Relaxed structures: amorphous As26Ag23Se51

A learned potential made each cell by melting and quenching, and DFT then relaxed it at 0 K.

A cell of the glass, with its volume free (Ag23As25Se50), relaxed in r2SCAN+rVV10:
98
Lattice="13.4194 0 0 0 13.4194 0 0 0 13.4194" pbc="T T T"
Ag 8.715 2.564 0.023
Se 12.66 8.061 0.091
Se 1.305 0.055 0.235
As 8.135 6.126 0.308
Se 3.081 10.305 0.316
Se 10.287 5.011 0.367
Se 4.972 0.234 0.603
Ag 5.508 10.163 1.024
Se 0.184 4.305 1.083
Se 11.001 1.514 1.304
Ag 2.819 3.624 1.418
As 3.061 12.394 1.433
Se 11.078 10.936 1.594
Se 6.826 3.148 1.775
As 13.118 9.655 1.843
Se 7.65 11.144 1.942
As 6.824 13.395 2.17
As 4.724 6.831 2.28
Se 2.319 7.174 2.332
As 12.961 2.211 2.421
Ag 11.63 5.885 2.5
Se 7.96 6.468 2.721
Ag 12.045 13.071 2.836
As 8.592 3.971 3.01
Se 2.686 1.996 3.372
Se 5.351 8.902 3.511
Se 12.389 8.123 3.576
Ag 9.758 8.167 3.628
As 2.165 5.309 3.952
Ag 2.999 12.734 4.018
Se 12.181 3.682 4.188
Se 0.448 11.963 4.234
Se 4.602 5.399 4.259
Se 5.729 13.383 4.437
As 4.733 2.568 4.484
Se 9.893 13.274 4.567
As 1.746 8.716 5.081
Se 8.463 10.08 5.126
Ag 5.044 11.079 5.235
Se 7.639 3.694 5.251
Ag 1.242 3.032 5.46
Se 4.227 8.638 5.668
Ag 7.875 0.921 5.773
Ag 11.074 1.804 5.82
As 10.475 11.366 5.865
Se 1.614 6.491 6.01
Se 7.345 7.112 6.25
Se 10.584 5.796 6.276
Se 3.831 2.844 6.629
As 0.174 12.379 6.581
Se 2.664 12.531 6.747
As 9.526 3.754 6.772
Ag 13.01 4.91 6.869
Se 13.381 1.303 7.121
As 8.061 9.102 7.316
Se 0.792 9.375 7.278
Se 10.438 8.723 7.896
As 2.87 10.344 7.942
Se 6.112 6.12 7.994
Se 9.663 12.192 8.028
As 4.889 0.273 8.228
Se 7.185 1.381 8.252
Ag 7.439 3.998 8.417
Ag 11.195 0.785 8.603
Ag 11.471 6.372 8.761
Se 5.752 11.393 8.875
Se 1.036 4.141 8.967
Se 3.189 5.248 9.307
Se 11.276 3.643 9.517
Ag 1.385 1.556 9.672
As 10.109 10.317 9.704
Ag 4.99 3.408 9.913
Se 2.178 11.185 10.081
Se 6.597 7.665 10.222
As 4.302 8.495 10.165
Se 3.926 1.01 10.251
As 8.623 1.521 10.316
Se 0.154 7.039 10.283
Se 12.376 10.72 10.342
Ag 9.219 5.201 10.388
Ag 7.745 11.166 10.804
Se 12.533 0.597 10.944
As 4.429 10.923 10.985
Se 7.408 3.464 11.15
Se 9.867 7.643 11.077
As 0.332 9.024 11.602
As 11.343 2.495 11.715
As 2.552 5.504 11.658
Ag 11.78 5.877 11.784
Se 7.738 0.072 11.989
As 13.404 3.849 12.199
Se 3.526 7.639 12.265
Se 6.931 9.157 12.311
Ag 2.327 2.089 12.468
Se 4.143 4.043 12.721
Ag 12.145 12.475 13.107
As 9.058 8.367 13.213
Ag 9.324 11.913 13.271

A cell of the glass, with its volume free (Ag23As27Se52), relaxed in r2SCAN+rVV10:
102
Lattice="13.5656 0 0 0 13.5656 0 0 0 13.5656" pbc="T T T"
Se 1.889 6.099 0.025
As 5.564 7.198 0.192
As 9.35 11.429 0.243
Se 11.719 4.822 0.384
Ag 5.223 11.473 0.373
Se 0.905 2.729 0.696
Se 4.908 0.635 0.841
Se 8.139 4.066 0.796
Ag 5.442 4.608 0.822
As 10.828 7.069 1.012
As 0.359 4.924 1.49
Ag 2.334 8.322 1.495
Se 8.399 13.271 1.507
Se 4.954 8.978 1.664
Ag 3.223 2.655 1.756
Se 12.859 8.024 1.903
Se 9.029 9.73 1.885
Se 12.719 13.434 1.919
Ag 6.834 2.14 2.134
As 12.859 10.985 2.263
Ag 3.263 5.605 2.396
Se 1.685 10.669 2.514
Ag 9.997 4.645 2.728
Ag 0.836 1.526 3.232
Se 4.974 3.807 3.279
Se 8.056 6.767 3.385
As 10.611 1.255 3.588
As 7.864 12.133 3.577
As 4.549 12.525 3.645
Ag 10.698 10.052 3.78
Ag 6.21 8.707 3.954
Se 12.179 5.158 4.169
Se 6.409 0.42 4.312
Se 2.497 7.189 4.445
Se 8.831 2.83 4.485
Ag 13.448 7.525 4.607
Se 2.67 0.235 4.716
Ag 6.13 5.743 4.686
Se 9.919 12.761 4.712
Ag 2.586 9.898 4.845
As 9.55 7.768 4.934
Se 12.365 1.612 5.121
Se 1.613 3.582 5.13
Se 5.044 10.752 5.164
As 3.607 2.341 5.684
As 13.406 11.461 5.72
Se 12.122 9.417 5.851
As 10.856 5.442 6.058
Se 8.013 9.077 6.209
As 2.443 5.687 6.289
As 9.779 3.242 6.657
Se 4.712 5.137 6.724
Ag 5.859 7.651 6.738
Se 1.595 10.694 7.126
Se 8.193 4.929 7.425
Se 12.22 12.912 7.375
Se 6.528 1.914 7.589
Se 8.484 12.594 7.672
Ag 1.561 13.256 7.834
Se 12.346 5.578 7.939
Se 2.768 1.957 8.035
Ag 9.329 10.151 8.295
Se 4.689 12.425 8.283
As 0.06 3.454 8.42
Se 3.939 8.473 8.394
Ag 10.015 1.065 8.587
Ag 1.876 6.814 8.635
Ag 12.875 8.401 8.598
Se 10.272 7.757 8.815
As 12.453 11.087 9.011
As 4.842 1.082 9.068
As 6.832 3.807 9.062
As 6.841 11.592 9.077
Se 7.082 7.574 9.55
Se 12.239 2.117 9.817
As 4.801 6.845 9.922
Se 0.896 4.882 10.153
Se 8.762 3.009 10.34
As 2.272 10.666 10.355
Se 10.557 11.064 10.425
Se 0.453 12.347 10.356
Se 1.087 8.573 10.578
As 10.338 6.46 10.85
Se 7.057 12.769 11.207
Ag 9.987 13.39 11.227
Ag 11.428 4.034 11.412
As 7.872 6.225 11.387
Se 2.59 0.859 11.513
Ag 2.198 3.628 12.037
Se 4.829 3.762 12.011
Se 4.276 8.117 11.954
As 4.999 1.378 12.149
Se 10.994 8.21 12.382
Se 7.344 10.696 12.417
As 8.127 2.324 12.709
Se 2.74 10.905 12.805
Se 10.341 1.604 12.978
Ag 0.268 8.279 13.016
As 13.123 13.156 13.053
Se 7.862 7.797 13.225
Se 12.657 10.807 13.39
As 2.05 13.122 13.485

A cell of the glass, with its volume free (Ag23As25Se50), relaxed in r2SCAN+rVV10:
98
Lattice="13.4337 0 0 0 13.4337 0 0 0 13.4337" pbc="T T T"
Se 4.053 10.02 0.247
As 8.563 5.85 0.46
Ag 12.723 7.076 0.511
Ag 8.12 1.294 0.65
Ag 4.561 7.367 0.639
Se 10.181 12.209 0.723
Ag 0.834 11.394 0.805
As 11.988 0.454 0.924
As 3.32 1.652 1.039
Se 7.233 3.92 1.21
Se 6.133 13.086 1.373
Se 1.181 2.805 1.45
Se 10.58 2.173 1.723
Ag 9.978 8.106 1.837
Se 0.649 8.707 2.21
Se 2.499 13.108 2.255
Se 3.116 6.143 2.575
Ag 3.256 8.934 2.687
Se 4.667 2.32 2.96
Se 11.987 5.893 2.977
As 7.161 9.897 3.117
Ag 0.909 4.705 3.328
Se 7.91 7.64 3.402
Se 8.234 4.026 3.473
As 4.824 4.799 3.491
Ag 0.14 10.865 3.522
Ag 4.882 12.307 3.583
As 7.965 1.625 3.921
Ag 11.983 2.227 3.953
Se 11.161 9.32 4.051
As 1.732 0.914 4.214
As 12.96 7.722 4.191
Se 5.086 9.805 4.325
Se 13.141 13.16 4.485
Ag 10.878 4.673 5.145
Se 7.871 11.395 5.051
As 10.179 12.232 5.055
Se 3.397 3.983 5.342
Se 9.843 1.241 5.466
Se 1.944 9.961 5.467
Ag 9.263 8.112 5.557
Se 13.264 3.803 5.728
Se 3.419 13.328 5.723
Se 6.412 1.841 5.781
Se 8.646 4.73 6.323
Se 5.76 6.233 6.287
Se 2.328 5.809 6.446
As 1.956 11.84 6.948
Ag 5.322 9.904 6.991
Ag 12.518 6.075 7.109
Se 7.2 7.871 7.239
Ag 1.063 8.331 7.19
As 12.13 10.017 7.19
As 13.426 1.852 7.266
As 3.946 7.464 7.311
As 8.084 2.528 7.423
Se 10.505 11.867 7.433
Ag 4.258 3.012 7.637
Se 10.826 8.063 7.596
Ag 7.918 10.756 7.753
Ag 10.384 4.496 8.23
Se 7.02 13.267 8.332
Se 3.695 11.235 8.513
Se 2.019 2.018 8.594
Ag 4.392 0.374 8.803
Se 11.699 2.327 8.83
Se 6.44 3.862 8.781
Se 0.824 6.687 9.162
As 13.162 10.116 9.495
Se 4.472 7.057 9.656
Ag 12.691 4.575 9.847
As 7.176 7.237 9.755
Se 9.765 6.264 10.035
Se 7.84 9.473 10.066
Ag 2.113 10.724 10.519
As 7.706 12.661 10.521
As 3.387 3.957 10.557
As 12.746 7.929 10.6
As 13.293 0.017 10.767
Se 11.614 11.508 10.81
Se 4.491 1.79 11.117
As 6.527 3.07 11.099
Se 8.298 1.475 11.349
Se 1.231 3.356 11.316
Se 5.508 12.15 11.364
Ag 3.549 8.509 11.54
As 9.703 4.759 11.893
Se 11.901 1.382 12.148
Se 1.667 12.754 12.113
Se 0.959 8.616 12.234
Se 11.927 4.997 12.558
Se 6.859 7.034 12.75
Ag 8.035 9.432 12.839
Se 3.838 4.863 12.876
Se 10.57 8.767 12.88
As 1.491 4.706 13.346
As 11.823 10.737 13.254
As 6.206 11.127 13.426

A cell of the glass, with its volume free (Ag23As27Se52), relaxed in r2SCAN+rVV10:
102
Lattice="13.6485 0 0 0 13.6485 0 0 0 13.6485" pbc="T T T"
Se 13.577 9.116 0.05
As 2.899 3.996 0.237
Se 9.539 0.701 0.349
Se 4.854 2.569 0.403
Ag 1.873 10.909 0.612
Se 1.066 2.456 0.667
As 11.621 6.025 0.743
Ag 2.686 6.699 0.775
Ag 4.675 11.972 1.055
Se 8.831 10.629 1.386
Ag 6.401 9.632 1.462
Ag 7.44 1.498 1.707
As 12.73 13.518 1.708
Se 3.808 9.645 2.088
Ag 12.238 9.398 2.211
Se 8.009 4.099 2.328
As 2.341 1.599 2.553
Se 4.604 5.114 2.767
Se 1.26 13.086 2.75
Se 5.67 0.007 2.89
Se 1.262 6.264 2.937
Se 7.647 7.556 3.14
Se 11.857 11.887 3.213
Se 11.267 2.246 3.328
Se 12.941 4.083 3.335
As 9.958 6.685 3.405
Ag 9.25 12.144 3.396
As 6.708 5.244 3.977
As 6.697 11.868 4.044
Ag 8.748 2.404 4.143
Se 10.986 8.627 4.337
As 4.029 10.436 4.33
As 0.791 2.56 4.371
As 3.054 5.933 4.438
Ag 13.482 7.847 4.522
As 11.771 0.77 5.237
Se 4.989 8.426 5.195
Se 9.383 0.161 5.311
Se 3.31 0.232 5.412
Se 1.657 9.681 5.419
Se 9.623 5.392 5.486
Ag 7.844 8.558 5.48
Se 6.541 2.675 5.603
Se 2.149 4.037 5.674
Se 6.625 12.602 6.306
As 1.178 13.45 6.3
Se 13.015 5.798 6.463
Ag 4.03 2.356 6.681
As 2.998 8.183 6.815
Se 11.58 2.52 6.891
As 9.512 11.145 6.874
As 10.834 6.717 7.12
Ag 4.082 12.082 7.075
As 7.516 3.893 7.394
Se 5.7 5.591 7.416
Ag 6.352 10.142 7.431
Ag 1.27 11.163 7.636
Se 11.827 11.159 7.646
Se 8.674 9.066 7.825
Se 1.185 1.472 7.92
Se 3.943 9.752 8.369
As 12.489 0.969 8.525
As 0.499 5.98 8.579
Se 0.757 8.376 8.69
Se 4.38 3.889 8.761
Se 9.087 0.923 8.931
As 6.355 2.201 8.856
As 10.584 4.921 8.89
Ag 6.228 7.47 9.041
As 8.697 12.236 9.005
Se 4.41 13.206 9.531
Se 8.703 6.009 9.95
As 11.025 11.685 9.908
Se 12.285 6.113 10.135
Se 0.892 11.969 10.063
Ag 6.45 11.66 10.246
Ag 2.514 8.343 10.495
Se 3.011 2.233 10.607
Se 12.399 2.203 10.561
Se 10.795 9.552 10.836
Se 6.935 9.118 10.854
As 3.161 11.642 10.902
Ag 13.466 9.701 10.982
Se 6.794 2.783 11.168
Ag 8.974 1.225 11.512
Se 2.551 4.399 11.532
Ag 11.54 0.011 11.719
Ag 13.586 4.254 11.794
Ag 0.734 0.871 11.884
As 4.979 1.23 11.975
As 8.695 5.333 12.321
Se 6.317 5.915 12.528
Se 3.618 8.315 12.707
Se 6.482 12.583 12.815
As 6.039 8.285 12.859
Se 2.89 13.015 12.882
As 8.824 12.211 13.128
Se 0.023 6.722 13.21
Se 9.731 7.261 13.346
Se 11.449 3.937 13.371
Ag 11.044 10.331 13.369
Se 13.035 12.243 13.362

A cell of the glass, with its volume free (Ag23As25Se50), relaxed in r2SCAN+rVV10:
98
Lattice="13.3934 0 0 0 13.3934 0 0 0 13.3934" pbc="T T T"
As 2.756 2.944 0.029
Se 9.557 5.843 0.191
Ag 11.996 3.337 0.61
As 4.376 9.442 0.643
Ag 10.686 8.255 0.683
Se 3.372 0.721 0.922
As 9.757 0.191 1.017
As 6.651 12.228 1.325
Se 6.461 4.523 1.396
Ag 0.463 13.342 1.522
Se 5.691 1.004 1.62
As 8.716 3.815 1.708
Se 3.937 7.486 2.021
Se 11.492 1.151 2.311
As 1.159 5.726 2.284
Se 4.668 11.145 2.347
Se 2.546 3.752 2.382
Ag 6.649 6.902 2.395
Se 7.989 9.076 2.782
Se 12.404 4.719 2.912
As 11.619 10.784 2.903
Se 11.725 8.318 3.037
Se 0.689 11.192 3.042
Ag 4.965 4.404 3.498
Se 8.178 1.506 3.652
As 2.739 8.474 3.948
Se 9.106 5.922 4.025
Se 4.511 1.503 4.432
As 9.618 8.341 4.378
Ag 6.187 10.149 4.408
Ag 10.204 0.211 4.54
Se 0.919 1.328 4.517
Se 1.615 6.431 4.52
As 12.432 3.022 4.785
Se 10.736 11.123 5.073
Ag 6.778 5.648 5.2
As 6.717 1.118 5.432
As 0.752 11.356 5.515
Se 4.573 8.339 5.6
As 10.515 4.947 5.792
Se 3.181 11.741 5.888
Se 0.4 9.112 5.992
Se 4.446 4.929 6.067
Se 6.826 12.171 6.069
Ag 12.63 13.339 6.08
As 4.132 2.622 6.532
Se 0.223 3.916 6.747
As 1.679 1.99 6.776
Se 11.659 6.707 6.775
Se 8.724 3.921 7.15
Se 7.454 7.557 7.094
As 3.274 9.636 7.268
Se 10.48 0.755 7.378
Ag 10.016 8.565 7.392
Ag 6.293 2.055 7.919
Ag 2.295 13.084 8.04
Ag 5.336 12.687 8.146
Ag 8.3 12.686 8.336
Ag 12.951 8.895 8.385
As 7.581 5.663 8.513
As 11.926 12.514 8.522
Se 1.928 6.866 8.717
Se 4.891 10.165 8.948
Ag 10.483 2.887 8.956
Se 9.028 10.27 9.119
As 4.338 4.075 9.425
As 4.215 6.589 9.375
Se 1.093 11.167 9.428
Ag 6.981 8.639 9.601
Se 12.841 0.883 9.803
Se 2.017 3.343 9.818
Se 9.435 6.444 9.833
Se 7.885 1.549 9.873
Se 4.144 0.624 10.016
As 0.607 5.317 10.042
Se 11.986 8.328 10.685
As 10.87 10.455 10.746
Ag 3.119 9.8 10.853
As 1 12.918 11.136
Se 11.327 3.705 11.247
Ag 8.624 12.657 11.225
As 5.964 1.492 11.434
As 9.164 4.632 11.441
Se 5.488 3.884 11.513
Se 4.113 7.129 11.735
Se 6.507 7.137 11.73
Ag 0.754 8.543 12.108
Ag 3.602 12.379 12.137
Se 10.972 0.257 12.276
Se 1.17 5.899 12.337
Ag 7.27 9.422 12.378
Se 6.261 11.829 12.379
Se 12.655 11.96 12.698
Se 9.708 10.245 12.847
Ag 12.085 6.013 12.941
Se 0.662 1.903 13.125
Se 2.189 10.298 13.333
Se 8.593 2.118 13.354

A cell of the glass, with its volume free (Ag23As27Se52), relaxed in r2SCAN+rVV10:
102
Lattice="13.7152 0 0 0 13.7152 0 0 0 13.7152" pbc="T T T"
Se 12.82 2.557 0.234
Ag 12.303 0.051 0.599
As 9.341 6.531 0.635
Se 7.877 12.202 0.686
As 1.352 3.03 0.791
Se 11.688 5.812 0.793
Se 1.423 7.026 0.926
Se 4.587 10.279 0.999
Se 5.84 7.043 1.163
As 12.389 8.024 1.485
As 1.114 13.191 1.529
Se 9.9 8.593 1.838
Ag 1.579 9.486 1.837
Se 5.45 3.541 1.883
Se 11.475 11.8 2.114
As 6.166 11.775 2.407
Se 5.019 0.079 2.453
Se 9.64 1.255 2.564
Se 8.781 5.156 2.554
Se 1.717 1.647 2.718
As 4.794 8.532 2.744
As 9.307 12.651 2.729
Ag 7.124 1.683 2.82
As 1.074 5.709 2.83
As 6.395 5.442 2.931
Se 1.54 11.641 3.333
Se 7.025 8.891 3.747
Ag 3.905 3.107 3.909
Se 3.206 5.841 4.03
Ag 9.409 7.346 4.202
Se 0.217 7.588 4.298
Ag 12.916 12.505 4.388
As 13.025 2.804 4.522
Ag 3.398 13.29 4.46
Se 11.501 4.728 4.66
Ag 7.363 13.205 4.724
Ag 9.778 0.965 5.315
Se 5.722 1.865 5.436
Se 11.348 10.375 5.377
Se 8.641 3.369 5.496
Se 5.368 11.635 5.666
Se 12.342 0.93 5.807
Se 2.527 9.368 5.75
As 1.948 6.963 5.861
As 6.939 9.85 5.962
As 2.673 2.725 6.145
Ag 11.827 7.8 6.104
Se 0.569 3.882 6.302
Ag 0.043 10.083 6.421
Se 2.342 0.469 6.657
As 10.307 4.608 6.722
Se 9.366 6.819 6.722
As 6.62 3.608 6.83
Se 5.567 8.144 7.066
Se 8.783 13.006 7.145
As 10.442 11.291 7.348
Ag 5.841 13.606 7.431
As 3.914 9.732 7.735
Se 3.753 4.072 7.796
Se 13.15 6.585 8.143
Se 12.302 12.281 8.401
Ag 9.735 1.368 8.552
Se 7.025 1.957 8.566
Se 9.455 9.496 8.665
Ag 1.954 5.72 8.809
As 13.663 1.314 9.085
Ag 11.754 4.608 9.065
Se 0.858 9.794 9.108
As 2.677 8.207 9.323
Ag 8.372 6.93 9.358
Se 4.008 13.322 9.39
Ag 4.449 2.25 9.619
As 12.63 8.402 9.609
Se 6.452 10.89 9.565
Se 5.96 5.862 9.71
Se 11.684 2.179 10.037
Se 1.769 2.489 10.47
As 8.678 10.901 10.486
Ag 6.022 8.317 10.651
Se 0.577 13.209 10.743
As 8.51 3.708 10.907
Se 10.051 5.522 11.029
As 12.392 11.713 10.976
Se 1.242 4.661 11.145
As 5.362 12.404 11.129
Se 7.395 0.103 11.167
Se 3.564 8.845 11.435
Se 13.314 7.419 11.676
As 6.618 5.007 11.818
Se 8.566 8.876 11.816
Ag 12.432 4.366 11.874
Ag 2.745 11.212 12.004
Se 5.18 3.06 12.071
Se 10.827 12.927 12.208
Ag 1.08 1.17 12.695
As 12.331 9.201 12.993
As 6.81 1.443 13.093
Se 8.883 2.669 13.078
Ag 6.586 9.579 13.248
Se 0.408 10.714 13.372
Ag 10.041 10.662 13.498
Se 2.911 13.289 13.627
